Relaxed structures from a DFT study of an ordered monolayer of the sulfonic acid C4H10O3S (R-SO3H → RSO3* + H*, R = butyl, H* on a surface anion) on bare monoclinic HfO2(-111)

They can include metastable forms, forms that only their symmetry keeps from distorting, and reference structures, such as a clean host or a free molecule. Many lattices were held, and may come from another functional. Learned potentials proposed many of the starting structures, and made any amorphous part.

A slab (8 C, 20 H, 12 Hf, 30 O and 2 S atoms), relaxed in rev-vdW-DF2 with the first 12 atoms held:
72
Lattice="6.2653 3.6776 0 -5.6051 3.6776 0 0 0 36" pbc="T T F"
O -3.946 3.174 1
O 4.985 4.093 1.448
O -1.22 4.177 1.553
Hf -2.428 2.306 1.904
O 2.559 4.306 1.949
O 1.771 1.988 2.135
Hf 3.791 2.556 2.16
Hf 0.645 3.773 2.445
Hf -5.026 3.994 2.425
O 0.221 5.776 2.943
O -0.571 2.208 3.154
O -3.358 3.061 3.492
O 3.722 2.879 4.126
O 1.029 3.832 4.506
O 0.242 0.277 4.735
Hf -0.121 5.706 5.047
Hf -0.281 2.251 5.305
O -1.383 4.101 5.262
O -2.227 1.676 5.511
Hf -3.336 3.487 5.486
Hf 2.787 3.785 5.74
O 1.795 1.813 6.083
O 1.623 5.601 6.258
O 4.511 2.938 6.599
O -0.302 2.591 7.354
O -3.011 3.442 7.68
O 2.481 3.733 7.848
Hf 1.437 1.682 8.184
Hf 1.937 5.645 8.44
O -5.398 3.779 8.495
O -0.005 5.074 8.497
Hf 4.467 3.165 8.63
Hf -1.249 3.564 8.949
O -2.39 5.347 9.191
O -2.294 1.537 9.403
O 0.528 2.691 9.753
H 3.919 5.16 10.403
O 1.663 5.675 10.558
H 0.644 2.353 10.669
O 5.063 3.032 10.805
O -1.591 3.733 11.041
O 0.845 0.595 11.42
S 0.844 6.664 11.351
O -2.265 1.768 12.294
S -1.517 3.025 12.376
O -0.143 2.917 12.85
H 0.328 4.989 12.909
C 0.788 5.985 12.988
H -3.38 4.286 13.064
H 1.854 5.825 13.224
H -1.844 5.109 13.377
C -2.37 4.146 13.476
H 4.652 3.407 13.674
H -0.096 0.574 13.912
C 0.099 6.93 13.971
C -2.367 3.641 14.915
H -2.864 2.655 14.968
H -1.326 3.476 15.249
C 0.171 6.405 15.407
H 1.493 1.083 15.526
H -0.313 5.415 15.469
H 3.008 1.946 15.742
H 1.226 6.236 15.687
C -3.066 4.63 15.85
H 4.074 3.886 16.134
H -0.621 0.988 16.402
C 5.127 3.692 16.4
C -3.014 4.192 17.312
H 5.149 3.295 17.427
H -3.49 3.207 17.452
H -1.971 4.107 17.661
H 2.076 1.232 17.968

A slab (8 C, 20 H, 12 Hf, 30 O and 2 S atoms), relaxed in rev-vdW-DF2 with the first 12 atoms held:
72
Lattice="6.2653 3.6776 0 -5.6051 3.6776 0 0 0 36" pbc="T T F"
O -3.946 3.174 1
O 4.985 4.093 1.448
O -1.22 4.177 1.553
Hf -2.428 2.306 1.904
O 2.559 4.306 1.949
O 1.771 1.988 2.135
Hf 3.791 2.556 2.16
Hf 0.645 3.773 2.445
Hf -5.026 3.994 2.425
O 0.221 5.776 2.943
O -0.571 2.208 3.154
O -3.358 3.061 3.492
O 3.729 2.884 4.131
O 1.03 3.851 4.506
O 0.228 0.259 4.738
Hf -0.122 5.707 5.06
O -1.386 4.097 5.244
Hf -0.286 2.248 5.278
O -2.229 1.673 5.53
Hf -3.334 3.488 5.486
Hf 2.784 3.772 5.752
O 1.775 1.815 6.015
O 1.638 5.597 6.29
O 4.493 2.913 6.631
O -0.283 2.585 7.322
O -3.019 3.605 7.682
O 2.398 3.619 7.851
Hf 1.406 1.698 8.128
Hf 1.958 5.609 8.442
O -5.398 3.758 8.477
O -0.046 5.039 8.584
Hf 4.5 3.253 8.662
O -2.285 1.534 9.038
Hf -1.264 3.428 8.964
O -2.472 5.385 9.459
O 0.483 2.594 9.762
H -2.56 5.314 10.435
H 0.511 2.111 10.626
O 1.726 5.706 10.572
O 5.108 3.058 10.842
O -1.71 3.567 11.036
O 0.894 0.626 11.417
S 0.902 6.679 11.371
S -1.524 3.073 12.472
O -2.288 1.864 12.71
O -0.107 3.02 12.806
H 0.399 5.064 12.999
C 0.879 6.054 13.031
H -3.31 4.481 13.06
H -1.749 5.325 13.13
H 1.952 5.881 13.23
C -2.272 4.398 13.414
H 0.026 0.703 13.82
H 4.781 3.501 13.787
C 0.252 7.06 13.998
C -2.199 4.133 14.913
H -2.675 3.163 15.139
H -1.145 4.037 15.228
H 1.662 1.644 15.365
H 3.17 2.543 15.418
C 0.462 6.675 15.465
C -2.891 5.253 15.693
H 0.021 5.685 15.668
H 1.543 6.568 15.667
H -0.346 1.353 16.246
H 4.382 4.148 16.247
C 5.467 4.04 16.411
C -2.819 5.051 17.204
H 5.623 3.767 17.467
H -3.295 4.102 17.501
H -1.773 5.02 17.551
H 2.278 2.186 17.745

A slab (8 C, 20 H, 12 Hf, 30 O and 2 S atoms), relaxed in rev-vdW-DF2 with the first 12 atoms held:
72
Lattice="6.2653 3.6776 0 -5.6051 3.6776 0 0 0 36" pbc="T T F"
O -3.946 3.174 1
O 4.985 4.093 1.448
O -1.22 4.177 1.553
Hf -2.428 2.306 1.904
O 2.559 4.306 1.949
O 1.771 1.988 2.135
Hf 3.791 2.556 2.16
Hf 0.645 3.773 2.445
Hf -5.026 3.994 2.425
O 0.221 5.776 2.943
O -0.571 2.208 3.154
O -3.358 3.061 3.492
O 3.722 2.881 4.126
O 1.029 3.835 4.507
O 0.243 0.274 4.74
Hf -0.122 5.706 5.05
Hf -0.282 2.252 5.3
O -1.385 4.099 5.264
O -2.228 1.674 5.504
Hf -3.336 3.478 5.487
Hf 2.785 3.788 5.743
O 1.802 1.814 6.071
O 1.619 5.596 6.277
O 4.507 2.937 6.596
O -0.303 2.584 7.347
O -3.013 3.427 7.681
O 2.483 3.74 7.86
Hf 1.452 1.663 8.156
O -5.399 3.772 8.492
O -0.011 5.075 8.505
Hf 1.921 5.646 8.48
Hf 4.448 3.172 8.629
Hf -1.24 3.551 8.955
O -2.389 5.331 9.188
O -2.356 1.592 9.453
O 0.555 2.652 9.722
H 3.902 5.205 10.459
H 0.639 2.163 10.572
O 5.012 3.174 10.72
O 1.506 5.6 10.694
O -1.34 3.77 11.068
O 0.896 0.565 11.37
S 0.747 6.709 11.365
O -2.218 1.856 12.26
S -1.582 3.17 12.434
H 0.483 2.031 12.69
H 0.639 3.777 12.982
H -0.454 5.537 13.009
C 0.281 6.352 13.049
C 0.022 2.891 13.191
H 5.309 3.592 13.275
O -2.258 4.135 13.283
H 1.979 5.223 13.79
H -4.105 3.285 13.893
C 1.431 6.151 14.023
C -0.127 2.642 14.693
H -0.772 1.759 14.859
H 1.719 1.531 14.955
H 1.899 3.271 15.103
H -0.654 3.492 15.156
C 1.232 2.43 15.367
C 0.95 6.137 15.478
H 0.227 5.318 15.638
H 0.397 7.071 15.686
H -3.421 3.145 16.31
H 2.658 5.055 16.306
C 2.12 6.006 16.455
C 1.112 2.33 16.886
H 0.455 1.496 17.182
H 0.687 3.254 17.313
H 2.094 2.164 17.357
H 1.778 6.035 17.501

A slab (4 C, 10 H, 12 Hf, 27 O and 1 S atoms), relaxed in rev-vdW-DF2 with the first 12 atoms held:
54
Lattice="6.2653 3.6776 0 -5.6051 3.6776 0 0 0 36" pbc="T T F"
O -3.946 3.174 1
O 4.985 4.093 1.448
O -1.22 4.177 1.553
Hf -2.428 2.306 1.904
O 2.559 4.306 1.949
O 1.771 1.988 2.135
Hf 3.791 2.556 2.16
Hf 0.645 3.773 2.445
Hf -5.026 3.994 2.425
O 0.221 5.776 2.943
O -0.571 2.208 3.154
O -3.358 3.061 3.492
O 3.73 2.902 4.135
O 1.036 3.847 4.504
O 0.233 0.27 4.737
Hf -0.127 5.709 5.065
O -1.391 4.103 5.216
Hf -0.278 2.253 5.273
Hf -3.342 3.501 5.478
O -2.218 1.68 5.558
Hf 2.787 3.776 5.77
O 1.78 1.827 6.06
O 1.63 5.593 6.283
O 4.488 2.894 6.653
O -0.239 2.699 7.298
O -3.025 3.569 7.608
O 2.423 3.678 7.898
Hf 1.482 1.715 8.201
Hf 1.992 5.68 8.435
O 0.214 0.142 8.454
Hf 4.475 3.245 8.701
O 0.038 5.094 8.671
Hf -1.263 3.501 8.805
O -2.274 1.625 9.122
O -2.386 5.3 9.323
O 0.37 2.573 9.833
H 0.73 3.08 10.589
O 1.788 5.828 10.61
O 5.153 3.197 10.846
S 0.542 5.945 11.449
H -3.855 4.371 11.757
O -0.006 4.641 11.798
H 0.282 1.474 12.363
C 1.085 0.768 12.634
H 3.136 2.629 12.615
C 1.133 6.755 12.924
H 1.701 3.414 13.315
H 1.872 6.049 13.339
C 2.495 2.676 13.51
H 0.268 6.805 13.606
C 1.893 1.304 13.819
H -2.905 4.265 14.057
H 3.106 3.043 14.35
H 1.251 1.366 14.716

A slab (4 C, 10 H, 12 Hf, 27 O and 1 S atoms), relaxed in rev-vdW-DF2 with the first 12 atoms held:
54
Lattice="6.2653 3.6776 0 -5.6051 3.6776 0 0 0 36" pbc="T T F"
O -3.946 3.174 1
O 4.985 4.093 1.448
O -1.22 4.177 1.553
Hf -2.428 2.306 1.904
O 2.559 4.306 1.949
O 1.771 1.988 2.135
Hf 3.791 2.556 2.16
Hf 0.645 3.773 2.445
Hf -5.026 3.994 2.425
O 0.221 5.776 2.943
O -0.571 2.208 3.154
O -3.358 3.061 3.492
O 3.731 2.895 4.137
O 1.038 3.857 4.505
O 0.227 0.263 4.744
Hf -0.123 5.703 5.049
O -1.393 4.103 5.212
Hf -0.284 2.258 5.293
Hf -3.338 3.504 5.479
O -2.225 1.674 5.554
Hf 2.784 3.763 5.772
O 1.777 1.823 6.032
O 1.622 5.589 6.293
O 4.507 2.882 6.656
O -0.214 2.723 7.307
O -3.067 3.61 7.613
O 2.388 3.623 7.879
Hf 1.472 1.706 8.2
Hf 1.989 5.645 8.39
O -2.211 1.584 8.734
Hf 4.472 3.201 8.671
O -5.365 3.771 8.683
O 0.051 5.076 8.759
Hf -1.283 3.489 8.88
O -2.378 5.301 9.326
O 0.419 2.577 9.847
H 0.205 1.95 10.562
O 2.173 5.339 10.596
O 4.244 3.973 10.953
O -1.973 2.807 11.096
S 3.508 5.227 11.264
H 2.328 2.62 11.776
H 1.056 0.799 12.834
H 0.031 2.255 12.829
H 1.047 4.535 12.765
C 2.162 2.684 12.862
C 3.112 5.099 13.004
C 0.959 1.82 13.239
H 3.081 2.291 13.336
H -3.386 2.448 13.325
C 1.944 4.144 13.274
H 4.048 4.776 13.488
H 0.833 1.743 14.332
H 1.742 4.197 14.36

A slab (4 C, 10 H, 12 Hf, 27 O and 1 S atoms), relaxed in rev-vdW-DF2 with the first 12 atoms held:
54
Lattice="6.2653 3.6776 0 -5.6051 3.6776 0 0 0 36" pbc="T T F"
O -3.946 3.174 1
O 4.985 4.093 1.448
O -1.22 4.177 1.553
Hf -2.428 2.306 1.904
O 2.559 4.306 1.949
O 1.771 1.988 2.135
Hf 3.791 2.556 2.16
Hf 0.645 3.773 2.445
Hf -5.026 3.994 2.425
O 0.221 5.776 2.943
O -0.571 2.208 3.154
O -3.358 3.061 3.492
O 3.732 2.908 4.134
O 1.037 3.849 4.504
O 0.233 0.27 4.738
Hf -0.127 5.708 5.064
O -1.395 4.104 5.202
Hf -0.278 2.256 5.269
Hf -3.345 3.503 5.481
O -2.214 1.681 5.572
Hf 2.785 3.779 5.772
O 1.778 1.83 6.058
O 1.629 5.596 6.287
O 4.48 2.876 6.649
O -0.219 2.744 7.287
O -3.029 3.575 7.609
O 2.425 3.686 7.898
Hf 1.483 1.729 8.197
O 0.199 0.162 8.42
Hf 1.989 5.691 8.449
Hf 4.471 3.238 8.691
O 0.061 5.094 8.709
Hf -1.261 3.498 8.796
O -2.272 1.625 9.118
O -2.379 5.295 9.309
O 0.367 2.604 9.855
O 1.877 6.149 10.605
H 0.344 2.023 10.653
O 5.108 3.173 10.805
S 0.827 6.773 11.477
O 0.59 0.705 12.009
H 0.468 4.63 12.324
H 3.473 2.379 12.358
C 0.629 5.606 12.813
H -1.935 4.49 13.141
C -1.903 5.581 13.324
H 1.618 5.589 13.299
C -0.496 5.972 13.787
H 1.636 1.999 14
H 5.155 3.377 14.004
C 2.638 2.283 14.352
H 2.643 3.371 14.538
H -0.276 5.462 14.741
H 2.815 1.785 15.32
